Relaxed crystal structures

Ni2Pa3B2N3 (I4/mmm), relaxed in r2SCAN:
{"group": "I4/mmm", "cell": {"a": 3.521, "c": 19.951}, "sites": [["Ni", "4d", 0, 0.5, 0.25], ["Pa", "2a", 0, 0, 0], ["Pa", "4e", 0, 0, 0.3705], ["B", "4e", 0, 0, 0.192], ["N", "2b", 0, 0, 0.5], ["N", "4e", 0, 0, 0.1167]]}

PaNiGa5 (P4/mmm), relaxed in r2SCAN:
{"group": "P4/mmm", "cell": {"a": 4.248, "c": 6.756}, "sites": [["Pa", "1a", 0, 0, 0], ["Ni", "1b", 0, 0, 0.5], ["Ga", "1c", 0.5, 0.5, 0], ["Ga", "4i", 0, 0.5, 0.3085]]}

PaNiSb2 (P4/nmm), relaxed in r2SCAN:
{"group": "P4/nmm", "origin": 2, "cell": {"a": 4.369, "c": 9.104}, "sites": [["Pa", "2c", 0.25, 0.25, 0.2687], ["Ni", "2b", 0.75, 0.25, 0.5], ["Sb", "2a", 0.75, 0.25, 0], ["Sb", "2c", 0.25, 0.25, 0.6511]]}

NiPaTe (P4/nmm), relaxed in r2SCAN:
{"group": "P4/nmm", "origin": 2, "cell": {"a": 3.79, "c": 10.299}, "sites": [["Pa", "2c", 0.25, 0.25, 0.1893], ["Ni", "2a", 0.75, 0.25, 0], ["Te", "2c", 0.25, 0.25, 0.6555]]}

Pa2NiGa4Te2 (I4/mmm), relaxed in r2SCAN:
{"group": "I4/mmm", "cell": {"a": 4.132, "c": 22.84}, "sites": [["Ni", "2a", 0, 0, 0], ["Ga", "8g", 0, 0.5, 0.0575], ["Pa", "4e", 0, 0, 0.1511], ["Te", "4e", 0, 0, 0.2987]]}

Pa2NiGa4Sb2 (I4/mmm), relaxed in r2SCAN:
{"group": "I4/mmm", "cell": {"a": 4.198, "c": 22.035}, "sites": [["Ni", "2a", 0, 0, 0], ["Ga", "8g", 0, 0.5, 0.0592], ["Pa", "4e", 0, 0, 0.1569], ["Sb", "4e", 0, 0, 0.3045]]}

Pa2NiGa4Bi2 (I4/mmm), relaxed in r2SCAN:
{"group": "I4/mmm", "cell": {"a": 4.221, "c": 22.596}, "sites": [["Ni", "2a", 0, 0, 0], ["Ga", "8g", 0, 0.5, 0.0576], ["Pa", "4e", 0, 0, 0.1513], ["Bi", "4e", 0, 0, 0.3031]]}

Pa2NiIn4Te2 (I4/mmm), relaxed in r2SCAN:
{"group": "I4/mmm", "cell": {"a": 4.356, "c": 24.043}, "sites": [["Ni", "2a", 0, 0, 0], ["In", "8g", 0, 0.5, 0.0622], ["Pa", "4e", 0, 0, 0.1634], ["Te", "4e", 0, 0, 0.299]]}

Pa2NiIn4Sb2 (I4/mmm), relaxed in r2SCAN:
{"group": "I4/mmm", "cell": {"a": 4.365, "c": 23.13}, "sites": [["Ni", "2a", 0, 0, 0], ["In", "8g", 0, 0.5, 0.0647], ["Pa", "4e", 0, 0, 0.1687], ["Sb", "4e", 0, 0, 0.3047]]}

Pa2NiIn4Bi2 (I4/mmm), relaxed in r2SCAN:
{"group": "I4/mmm", "cell": {"a": 4.408, "c": 23.462}, "sites": [["Ni", "2a", 0, 0, 0], ["In", "8g", 0, 0.5, 0.0634], ["Pa", "4e", 0, 0, 0.1637], ["Bi", "4e", 0, 0, 0.3036]]}

Pa2NiIn4Te2 (I4/mmm), relaxed in r2SCAN:
{"group": "I4/mmm", "cell": {"a": 4.337, "c": 24.415}, "sites": [["Ni", "2b", 0, 0, 0.5], ["In", "8g", 0, 0.5, 0.0625], ["Pa", "4e", 0, 0, 0.1674], ["Te", "4e", 0, 0, 0.301]]}

Pa2NiIn4Te2 (I-4m2), relaxed in r2SCAN:
{"group": "I-4m2", "cell": {"a": 4.331, "c": 24.339}, "sites": [["Ni", "2c", 0, 0.5, 0.25], ["In", "4f", 0, 0.5, 0.0617], ["In", "4f", 0, 0.5, 0.9422], ["Pa", "4e", 0, 0, 0.1653], ["Te", "4e", 0, 0, 0.3069]]}
